Relaxed structures from a DFT study of Zn on C's site in C (Fd-3m)

They can include metastable forms and reference structures, such as a clean host or a free molecule. Learned potentials proposed many of the starting structures, and made any amorphous part.

A periodic cell (C255Zn, net moment 2 μB), relaxed in r2SCAN:
256
Lattice="-7.1201 7.1201 7.1201 7.1201 -7.1201 7.1201 7.1201 7.1201 -7.1201" pbc="T T T"
C 6.236 6.231 -6.223
C 7.122 5.342 -5.337
C 5.342 7.12 -5.336
C 6.229 4.452 -4.45
C 4.449 6.23 -4.448
C 6.228 8.007 -4.447
C 7.119 3.563 -3.561
C 5.339 5.34 -3.56
C 7.119 7.117 -3.558
C 5.326 8.885 -3.556
C 6.228 2.674 -2.673
C 9.79 2.676 -2.669
C 4.449 4.451 -2.671
C 8.01 4.451 -2.671
C 6.229 6.228 -2.67
C 4.441 8.002 -2.67
C 7.121 1.782 -1.782
C 10.684 1.792 -1.774
C 5.342 3.56 -1.784
C 8.9 3.562 -1.779
C 3.559 5.34 -1.782
C 7.122 5.339 -1.782
C 5.336 7.115 -1.78
C 3.556 8.899 -1.782
C 9.794 0.917 -0.863
C 4.453 2.666 -0.897
C 8.011 2.673 -0.889
C 2.67 4.45 -0.896
C 6.236 4.449 -0.897
C 4.45 6.229 -0.894
C 8.009 6.227 -0.888
C 2.666 8.015 -0.897
C 6.225 8 -0.884
C 4.443 9.787 -0.886
C 0.002 0 0.003
C 7.121 -0.002 0.002
C 10.684 0.005 0.013
C 1.781 1.768 -0.012
C 5.342 1.777 -0.003
C 8.901 1.792 0.012
C 0.001 3.562 -0.002
C 3.564 3.555 -0.012
C 7.122 3.56 -0.002
C 1.779 5.343 -0.007
C 5.351 5.339 -0.013
C 3.558 7.121 -0.005
C 7.119 7.114 0.005
C 1.775 8.924 -0.024
C 5.336 8.897 0.004
C 3.556 10.682 0.002
C 0.889 8.055 0.846
C 2.669 -0.891 0.89
C 6.228 -0.893 0.894
C 9.79 -0.889 0.896
C 0.891 0.887 0.89
C 4.453 0.883 0.886
C 8.011 0.891 0.893
C 11.573 0.894 0.898
C 2.674 2.644 0.864
C -0.887 2.674 0.894
C 6.236 2.666 0.886
C 9.79 2.677 0.897
C 4.475 4.446 0.861
C 8.011 4.45 0.891
C 0.89 4.457 0.881
C 2.664 6.237 0.876
C 6.231 6.227 0.89
C 4.446 8.009 0.891
C 2.666 9.797 0.886
C 0.889 11.573 0.889
C -0.025 5.367 1.745
C 1.756 7.174 1.726
C 3.555 -1.78 1.784
C 7.119 -1.781 1.783
C 10.679 -1.779 1.783
C 1.78 -0.002 1.78
C 5.342 -0.004 1.781
C 8.9 0.001 1.783
C 0.001 1.778 1.783
C 3.564 1.768 1.775
C 7.122 1.778 1.78
C 10.68 1.783 1.784
C 1.788 3.537 1.757
C -1.777 3.564 1.784
C 5.349 3.555 1.775
C 8.9 3.563 1.783
C 3.581 5.332 1.754
C 7.12 5.339 1.781
C 5.339 7.119 1.781
C -0.007 8.918 1.769
C 3.558 8.905 1.779
C 1.778 10.684 1.779
C 2.822 4.304 2.523
C 0.771 6.399 2.501
C 2.667 -2.668 2.671
C 6.229 -2.67 2.672
C 9.787 -2.669 2.672
C 0.89 -0.891 2.672
C 4.449 -0.891 2.671
C 8.01 -0.891 2.671
C 2.67 0.884 2.67
C 6.236 0.883 2.67
C 9.789 0.891 2.672
C 4.475 2.642 2.666
C -2.671 2.67 2.673
C 0.89 2.661 2.677
C 8.011 2.671 2.67
C 6.233 4.449 2.669
C -0.888 4.456 2.676
C 4.455 6.229 2.672
C 8.01 6.227 2.673
C -0.918 8.042 2.665
C 2.664 8.024 2.664
C 0.887 9.798 2.666
C -0.025 7.155 3.534
C 3.559 -3.557 3.561
C 7.122 -3.557 3.562
C 10.675 -3.556 3.56
C 1.779 -1.78 3.56
C 5.339 -1.78 3.56
C 8.899 -1.78 3.56
C 3.559 -0.003 3.56
C 7.122 -0.002 3.559
C 10.675 -0.003 3.561
C 1.779 1.773 3.563
C 5.351 1.768 3.559
C 8.899 1.781 3.559
C -0.025 3.525 3.587
C 3.58 3.534 3.552
C -3.561 3.561 3.561
C 7.12 3.561 3.559
C -1.78 5.34 3.56
Zn 1.723 5.34 3.561
C 5.342 5.34 3.56
C -3.561 7.12 3.56
C 3.581 7.147 3.568
C -1.794 8.915 3.556
C 1.779 8.908 3.558
C 9.789 -4.45 4.449
C 4.449 -2.668 4.45
C 8.01 -2.669 4.449
C 2.667 -0.892 4.449
C 6.229 -0.89 4.448
C 9.787 -0.891 4.448
C 4.45 0.886 4.449
C 8.009 0.892 4.447
C 6.231 2.67 4.447
C 9.789 2.672 4.448
C 4.455 4.452 4.449
C 8.01 4.453 4.447
C -4.45 6.229 4.449
C -0.888 6.224 4.445
C -2.671 8.01 4.447
C 0.89 8.02 4.443
C 6.236 -4.443 4.451
C 0.887 0.883 4.455
C -0.918 2.639 4.456
C 2.663 2.657 4.457
C -2.672 4.449 4.452
C 6.233 6.232 4.452
C 4.475 8.039 4.454
C 0.77 4.281 4.62
C 2.822 6.377 4.597
C 7.122 -5.338 5.34
C 5.342 -3.556 5.34
C 8.9 -3.56 5.338
C 3.555 -1.779 5.337
C 7.119 -1.778 5.337
C 1.778 -0.004 5.342
C 5.336 0 5.336
C 8.898 0.002 5.336
C 3.558 1.775 5.341
C 7.118 1.785 5.334
C -1.792 3.553 5.348
C 5.339 3.561 5.339
C 8.898 3.567 5.333
C -3.561 5.34 5.34
C 7.12 5.342 5.34
C -1.777 7.117 5.337
C 5.349 7.126 5.346
C -3.56 8.897 5.337
C -0.007 1.763 5.352
C 1.755 3.506 5.395
C -0.025 5.314 5.376
C 3.581 5.348 5.367
C 1.788 7.143 5.364
C 6.236 -6.226 6.234
C 8.011 -4.45 6.228
C 4.453 -4.442 6.235
C 2.669 -2.669 6.231
C 6.228 -2.667 6.227
C 4.441 -0.89 6.222
C 8.007 -0.886 6.223
C 2.666 0.883 6.235
C 6.225 0.896 6.22
C 4.446 2.671 6.229
C 8.009 2.684 6.216
C 2.663 4.444 6.244
C -4.451 4.452 6.229
C 6.231 4.454 6.23
C -6.23 6.231 6.23
C -2.671 6.227 6.231
C 0.89 6.223 6.24
C -4.45 8.003 6.223
C -0.887 8.007 6.227
C 0.889 2.626 6.275
C -0.918 4.445 6.262
C 4.475 6.234 6.259
C 5.342 -5.336 7.124
C 3.56 -3.556 7.124
C 1.779 -1.781 7.121
C 5.326 -1.776 7.105
C 3.556 -0.002 7.119
C 7.113 0.012 7.103
C 1.775 1.756 7.144
C 5.336 1.784 7.117
C -0.007 3.549 7.138
C 3.558 3.559 7.125
C 7.119 3.567 7.115
C -5.341 5.341 7.119
C -1.794 5.336 7.136
C 1.779 5.338 7.128
C 5.351 5.342 7.133
C -3.56 7.116 7.117
C 4.449 -2.667 8.01
C 2.669 -0.892 8.012
C 6.202 -0.885 7.979
C 0.889 0.876 8.024
C 4.443 0.894 8.007
C -0.895 2.665 8.02
C 2.666 2.665 8.017
C 6.225 2.68 8.005
C 0.887 4.446 8.018
C -2.679 4.451 8.019
C 4.45 4.452 8.015
C 3.559 -1.779 8.901
C 1.778 -0.007 8.907
C 5.329 0.008 8.893
C -0.002 1.775 8.907
C 3.556 1.782 8.902
C -1.784 3.56 8.905
C 1.778 3.558 8.905
C 5.336 3.565 8.9
C 2.67 -2.669 9.792
C 4.448 -0.888 9.789
C -0.889 0.89 9.794
C 2.669 0.888 9.792
C -2.67 2.675 9.792
C 0.889 2.669 9.794
C 4.441 2.678 9.791
C 1.779 -1.78 10.68
C 0 0 10.682
C -1.769 1.793 10.682
C 1.779 1.779 10.681
C 0.89 0.89 11.571
C 1.78 -0.003 12.457

A periodic cell (C255Zn), relaxed in r2SCAN:
256
Lattice="-7.1201 7.1201 7.1201 7.1201 -7.1201 7.1201 7.1201 7.1201 -7.1201" pbc="T T T"
C 6.234 6.23 -6.226
C 7.121 5.341 -5.339
C 5.34 7.118 -5.337
C 6.227 4.453 -4.451
C 8.01 6.228 -4.45
C 6.226 8.002 -4.448
C 4.447 9.788 -4.447
C 7.118 3.566 -3.561
C 5.337 5.34 -3.56
C 7.118 7.115 -3.559
C 5.323 8.881 -3.557
C 3.559 10.68 -3.559
C 6.226 2.678 -2.671
C 9.792 2.682 -2.667
C 4.447 4.451 -2.67
C 8.01 4.453 -2.67
C 6.227 6.227 -2.669
C 4.439 7.999 -2.669
C 7.119 1.789 -1.78
C 10.687 1.8 -1.772
C 1.78 3.56 -1.781
C 5.34 3.562 -1.782
C 8.9 3.566 -1.778
C 3.558 5.339 -1.78
C 7.121 5.339 -1.781
C 5.334 7.114 -1.778
C 3.555 8.897 -1.78
C 9.792 0.93 -0.858
C 0.892 2.668 -0.892
C 4.453 2.666 -0.896
C 8.011 2.678 -0.886
C 2.67 4.448 -0.892
C 6.234 4.45 -0.894
C 4.448 6.227 -0.89
C 8.009 6.227 -0.888
C 2.666 8.012 -0.892
C 6.224 7.999 -0.885
C 4.443 9.786 -0.887
C 0.002 -0.002 0.001
C 10.683 0.009 0.01
C 1.782 1.76 -0.016
C 5.343 1.776 -0.003
C 8.902 1.8 0.017
C 0.003 3.561 0.002
C 3.563 3.551 -0.01
C 7.122 3.562 0
C 1.779 5.34 0
C 5.348 5.337 -0.008
C 3.556 7.119 0.002
C 7.118 7.114 0.005
C 1.777 8.92 -0.016
C 5.336 8.896 0.003
C 9.79 -0.887 0.892
C 0.891 0.882 0.887
C 4.455 0.879 0.885
C 8.013 0.892 0.892
C 11.573 0.895 0.897
C 2.671 2.631 0.858
C -0.887 2.671 0.894
C 6.236 2.666 0.887
C 9.79 2.681 0.9
C 4.47 4.443 0.869
C 0.897 4.45 0.889
C 8.01 4.451 0.892
C 2.662 6.23 0.889
C 6.229 6.227 0.892
C 0.887 8.049 0.859
C 4.446 8.009 0.894
C 2.668 9.798 0.887
C 0.889 11.573 0.888
C 1.797 3.513 1.749
C 3.558 -1.781 1.781
C 7.121 -1.781 1.78
C 10.678 -1.779 1.78
C 1.78 -0.006 1.778
C 5.344 -0.006 1.778
C 8.9 0.001 1.781
C -0.001 1.771 1.78
C 3.567 1.76 1.773
C 7.124 1.777 1.78
C 10.679 1.784 1.784
C -1.779 3.561 1.783
C 5.35 3.551 1.776
C 8.9 3.565 1.785
C 3.574 5.323 1.765
C 7.12 5.339 1.782
C -0.015 5.357 1.766
C 5.337 7.119 1.783
C 1.762 7.167 1.75
C -0.008 8.92 1.773
C 3.559 8.909 1.78
C 1.778 10.686 1.778
C 2.805 4.271 2.536
C 0.754 6.41 2.536
C 2.669 -2.667 2.671
C 6.232 -2.669 2.671
C 9.787 -2.668 2.67
C 4.452 -0.893 2.67
C 8.012 -0.892 2.67
C 11.567 -0.891 2.671
C 2.672 0.879 2.668
C 6.24 0.879 2.67
C 9.789 0.89 2.671
C 0.889 2.648 2.67
C 4.481 2.63 2.668
C 8.011 2.67 2.671
C 6.232 4.448 2.669
C -0.892 4.451 2.677
C 4.451 6.23 2.677
C 8.01 6.228 2.673
C -0.923 8.05 2.668
C 2.669 8.032 2.67
C 0.887 9.802 2.668
C 3.591 3.513 3.543
C -0.032 7.168 3.543
C 3.561 -3.554 3.561
C 7.125 -3.555 3.561
C 10.674 -3.555 3.559
C 1.779 -1.78 3.56
C 5.342 -1.78 3.56
C 8.899 -1.78 3.56
C 3.561 -0.006 3.559
C 7.125 -0.005 3.559
C 10.674 -0.005 3.561
C 1.779 1.765 3.56
C 5.356 1.76 3.557
C 8.899 1.78 3.56
C -0.031 3.514 3.577
C 7.12 3.56 3.559
C -1.782 5.34 3.56
Zn 1.78 5.34 3.559
C 5.34 5.34 3.56
C 3.589 7.167 3.577
C -1.797 8.92 3.557
C 1.779 8.915 3.56
C 9.789 -4.45 4.449
C 2.669 -0.893 4.45
C 6.232 -0.891 4.45
C 4.453 0.882 4.449
C 8.01 0.89 4.449
C 6.232 2.668 4.447
C 9.788 2.67 4.45
C 4.451 4.45 4.443
C 8.01 4.452 4.448
C -0.892 6.23 4.443
C -2.673 8.012 4.447
C 6.239 -4.439 4.451
C 4.451 -2.667 4.451
C 8.012 -2.668 4.45
C 9.787 -0.892 4.45
C 0.887 0.879 4.453
C -0.922 2.631 4.453
C 2.67 2.648 4.45
C -2.673 4.448 4.451
C 6.232 6.233 4.451
C 0.889 8.033 4.45
C 4.481 8.049 4.452
C 0.753 4.271 4.586
C 2.804 6.41 4.586
C 7.123 -5.337 5.34
C 5.344 -3.554 5.342
C 3.558 -1.779 5.339
C 7.121 -1.779 5.34
C 1.778 -0.006 5.342
C 5.339 -0.002 5.338
C 8.898 0.001 5.34
C -0.008 1.76 5.348
C 3.559 1.771 5.34
C 7.119 1.784 5.336
C -1.791 3.551 5.344
C 5.337 3.561 5.337
C 8.898 3.565 5.335
C -3.561 5.339 5.339
C 7.12 5.341 5.339
C -1.779 7.119 5.337
C 5.349 7.129 5.344
C -3.561 8.897 5.336
C 1.763 3.514 5.37
C -0.015 5.324 5.355
C 3.574 5.357 5.355
C 1.796 7.167 5.371
C 6.236 -6.226 6.233
C 4.455 -4.439 6.236
C 2.67 -2.667 6.232
C 6.231 -2.667 6.23
C 4.445 -0.89 6.226
C 8.008 -0.888 6.228
C 2.668 0.882 6.234
C 6.226 0.894 6.224
C 4.446 2.671 6.227
C 8.009 2.681 6.22
C -4.451 4.451 6.228
C 2.662 4.451 6.231
C 6.229 4.453 6.228
C -2.671 6.227 6.228
C 0.896 6.23 6.232
C -4.45 7.999 6.22
C -0.887 8.009 6.227
C 0.887 2.631 6.262
C -0.912 4.443 6.251
C 4.47 6.237 6.251
C 5.343 -5.336 7.123
C 3.561 -3.554 7.125
C 1.779 -1.78 7.122
C 5.331 -1.777 7.112
C 3.557 -0.002 7.12
C 7.116 0.009 7.11
C 1.777 1.761 7.136
C 5.336 1.784 7.117
C -3.563 3.562 7.121
C -0.004 3.551 7.13
C 3.556 3.561 7.118
C 7.118 3.566 7.115
C -5.341 5.34 7.118
C -1.789 5.337 7.128
C 1.779 5.34 7.121
C 5.348 5.343 7.128
C -3.559 7.114 7.115
C 0.002 7.119 7.118
C 4.45 -2.667 8.012
C 2.669 -0.891 8.012
C 6.208 -0.883 7.989
C 0.889 0.879 8.02
C 4.443 0.895 8.007
C -0.894 2.666 8.017
C 2.666 2.668 8.012
C 6.224 2.681 8.005
C 0.888 4.448 8.012
C -2.675 4.45 8.015
C 4.448 4.453 8.01
C -4.45 6.227 8.008
C -0.889 6.227 8.01
C 3.559 -1.779 8.902
C 1.778 -0.005 8.905
C 5.329 0.009 8.897
C -0.001 1.777 8.904
C 3.555 1.784 8.9
C -1.781 3.562 8.903
C 1.778 3.56 8.901
C 5.334 3.566 8.899
C 2.669 -2.668 9.793
C 4.447 -0.887 9.789
C -0.889 0.892 9.793
C 2.668 0.89 9.791
C -2.667 2.678 9.792
C 0.89 2.67 9.791
C 4.439 2.681 9.79
C 1.779 -1.78 10.68
C 0 0.001 10.681
C 3.559 0.001 10.679
C -1.765 1.8 10.683
C 1.779 1.78 10.68
C 2.669 -0.892 11.568
C 0.891 0.89 11.57
C 1.78 -0.005 12.455
C 0.89 -0.891 13.348

A periodic cell (C255Zn, net moment 2 μB), relaxed in HSE06:
256
Lattice="-7.0907 7.0907 7.0907 7.0907 -7.0907 7.0907 7.0907 7.0907 -7.0907" pbc="T T T"
C 6.21 6.205 -6.197
C 7.093 5.319 -5.315
C 5.319 7.091 -5.314
C 6.203 4.434 -4.431
C 4.43 6.204 -4.43
C 6.202 7.974 -4.428
C 7.09 3.548 -3.546
C 5.317 5.318 -3.545
C 7.089 7.088 -3.544
C 5.303 8.848 -3.541
C 6.202 2.663 -2.662
C 9.75 2.665 -2.658
C 4.43 4.432 -2.66
C 7.977 4.433 -2.66
C 6.203 6.203 -2.659
C 4.422 7.969 -2.659
C 7.091 1.775 -1.774
C 10.64 1.785 -1.767
C 5.319 3.546 -1.776
C 8.863 3.548 -1.772
C 3.544 5.318 -1.775
C 7.093 5.317 -1.775
C 5.314 7.086 -1.773
C 3.541 8.862 -1.774
C 9.753 0.913 -0.859
C 4.435 2.655 -0.893
C 7.978 2.662 -0.885
C 2.659 4.431 -0.892
C 6.21 4.431 -0.893
C 4.431 6.203 -0.891
C 7.976 6.202 -0.885
C 2.656 7.982 -0.893
C 6.199 7.967 -0.881
C 4.424 9.747 -0.883
C 0.002 0 0.003
C 7.091 -0.002 0.002
C 10.64 0.005 0.012
C 1.773 1.76 -0.012
C 5.32 1.77 -0.003
C 8.863 1.785 0.013
C 0 3.547 -0.002
C 3.549 3.54 -0.012
C 7.093 3.546 -0.002
C 1.772 5.321 -0.008
C 5.329 5.317 -0.013
C 3.544 7.092 -0.005
C 7.089 7.085 0.005
C 1.768 8.888 -0.024
C 5.314 8.86 0.004
C 3.541 10.638 0.002
C 0.885 8.022 0.842
C 2.658 -0.887 0.886
C 6.202 -0.889 0.89
C 9.75 -0.886 0.892
C 0.887 0.884 0.886
C 4.435 0.879 0.883
C 7.978 0.887 0.89
C 11.525 0.891 0.894
C 2.662 2.632 0.86
C -0.884 2.662 0.89
C 6.21 2.655 0.883
C 9.75 2.666 0.894
C 0.886 4.439 0.877
C 4.457 4.428 0.857
C 7.977 4.432 0.887
C 2.653 6.212 0.873
C 6.205 6.201 0.886
C 4.428 7.977 0.887
C 2.656 9.757 0.882
C 0.885 11.526 0.885
C 1.779 3.521 1.748
C -0.025 5.343 1.737
C 3.568 5.313 1.744
C 1.751 7.147 1.717
C 3.54 -1.773 1.777
C 7.089 -1.774 1.776
C 10.635 -1.772 1.776
C 1.772 -0.002 1.773
C 5.319 -0.003 1.773
C 8.863 0.001 1.775
C 0 1.771 1.775
C 3.549 1.761 1.768
C 7.093 1.771 1.773
C 10.636 1.776 1.777
C -1.77 3.549 1.776
C 5.327 3.54 1.767
C 8.864 3.549 1.776
C 7.091 5.317 1.774
C 5.317 7.09 1.774
C -0.007 8.881 1.762
C 3.544 8.869 1.771
C 1.771 10.64 1.771
C 2.816 4.28 2.505
C 0.766 6.376 2.487
C 2.656 -2.657 2.661
C 6.203 -2.659 2.661
C 9.747 -2.658 2.661
C 0.886 -0.887 2.661
C 4.43 -0.888 2.66
C 7.977 -0.887 2.66
C 2.659 0.881 2.659
C 6.21 0.879 2.659
C 9.749 0.887 2.66
C 4.456 2.631 2.655
C -2.66 2.659 2.662
C 0.885 2.65 2.667
C 7.977 2.66 2.659
C -0.884 4.437 2.665
C 6.207 4.43 2.658
C 4.436 6.203 2.66
C 7.977 6.201 2.663
C -0.914 8.009 2.654
C 2.653 7.991 2.652
C 0.883 9.757 2.655
C 3.544 -3.542 3.546
C 7.093 -3.542 3.547
C 10.631 -3.542 3.545
C 1.771 -1.772 3.546
C 5.317 -1.772 3.546
C 8.862 -1.772 3.546
C 3.544 -0.002 3.545
C 7.093 -0.002 3.545
C 10.631 -0.004 3.546
C 1.772 1.765 3.549
C 5.329 1.76 3.544
C 8.863 1.774 3.545
C -3.546 3.546 3.546
C 3.567 3.518 3.54
C 7.091 3.546 3.544
C -1.772 5.318 3.546
Zn 1.716 5.316 3.547
C 5.32 5.318 3.546
C -3.546 7.09 3.545
C -0.025 7.126 3.521
C -1.787 8.879 3.542
C 1.772 8.871 3.543
C -0.027 3.508 3.572
C 3.568 7.12 3.551
C 6.21 -4.424 4.433
C 9.749 -4.432 4.431
C 4.43 -2.657 4.432
C 7.977 -2.658 4.431
C 2.656 -0.888 4.431
C 6.203 -0.886 4.43
C 9.747 -0.887 4.43
C 0.883 0.879 4.436
C 4.431 0.882 4.431
C 7.976 0.888 4.429
C -0.915 2.627 4.437
C 2.652 2.646 4.439
C 6.205 2.659 4.429
C 9.748 2.661 4.43
C -2.661 4.43 4.434
C 4.436 4.433 4.431
C 7.977 4.435 4.429
C -4.432 6.203 4.431
C -0.884 6.199 4.427
C 6.207 6.206 4.434
C -2.66 7.977 4.429
C 0.886 7.986 4.425
C 4.457 8.007 4.436
C 0.763 4.26 4.604
C 2.816 6.359 4.584
C 7.093 -5.316 5.318
C 5.319 -3.541 5.318
C 8.863 -3.546 5.316
C 3.541 -1.772 5.315
C 7.089 -1.771 5.315
C 1.771 -0.004 5.32
C 5.314 0 5.314
C 8.861 0.002 5.314
C -0.007 1.756 5.33
C 3.543 1.768 5.32
C 7.089 1.778 5.312
C -1.784 3.538 5.326
C 5.317 3.546 5.318
C 8.862 3.553 5.311
C -3.546 5.318 5.318
C 3.567 5.324 5.346
C 7.091 5.32 5.318
C -1.77 7.088 5.315
C 1.779 7.116 5.343
C 5.327 7.097 5.324
C -3.545 8.86 5.315
C 1.75 3.489 5.375
C -0.027 5.292 5.356
C 6.21 -6.2 6.209
C 4.435 -4.424 6.209
C 7.978 -4.432 6.202
C 2.658 -2.658 6.205
C 6.202 -2.656 6.201
C 4.423 -0.887 6.196
C 7.974 -0.882 6.197
C 2.656 0.88 6.21
C 6.199 0.892 6.195
C 0.885 2.614 6.25
C 4.428 2.66 6.204
C 7.976 2.674 6.19
C -4.433 4.434 6.203
C -0.915 4.427 6.237
C 2.652 4.425 6.218
C 6.205 4.435 6.205
C -6.204 6.205 6.204
C -2.66 6.202 6.205
C 0.885 6.197 6.214
C 4.457 6.208 6.233
C -4.432 7.97 6.198
C -0.884 7.974 6.202
C 5.32 -5.314 7.094
C 3.545 -3.541 7.094
C 1.772 -1.773 7.092
C 5.304 -1.769 7.076
C 3.542 -0.002 7.09
C 7.084 0.011 7.074
C 1.768 1.748 7.116
C 5.314 1.776 7.088
C -0.007 3.534 7.108
C 3.544 3.544 7.096
C 7.089 3.552 7.086
C -5.319 5.319 7.09
C -1.788 5.314 7.107
C 1.772 5.315 7.099
C 5.329 5.32 7.104
C -3.546 7.087 7.088
C 6.177 -0.881 7.946
C 4.431 -2.656 7.977
C 2.658 -0.888 7.979
C 0.886 0.872 7.992
C 4.425 0.89 7.974
C -0.892 2.654 7.987
C 2.656 2.654 7.984
C 6.199 2.669 7.972
C -2.668 4.432 7.986
C 0.883 4.428 7.985
C 4.431 4.433 7.982
C 3.545 -1.772 8.864
C 1.771 -0.007 8.871
C 5.307 0.007 8.857
C -0.001 1.768 8.87
C 3.542 1.774 8.866
C -1.776 3.546 8.868
C 1.771 3.544 8.868
C 5.314 3.55 8.864
C 4.43 -0.885 9.749
C 2.659 -2.657 9.751
C -0.885 0.887 9.753
C 2.658 0.885 9.752
C -2.659 2.664 9.752
C 0.885 2.658 9.753
C 4.423 2.667 9.75
C 1.772 -1.773 10.636
C 0 0 10.638
C -1.762 1.786 10.638
C 1.772 1.772 10.637
C 0.887 0.886 11.523
C 1.773 -0.003 12.406
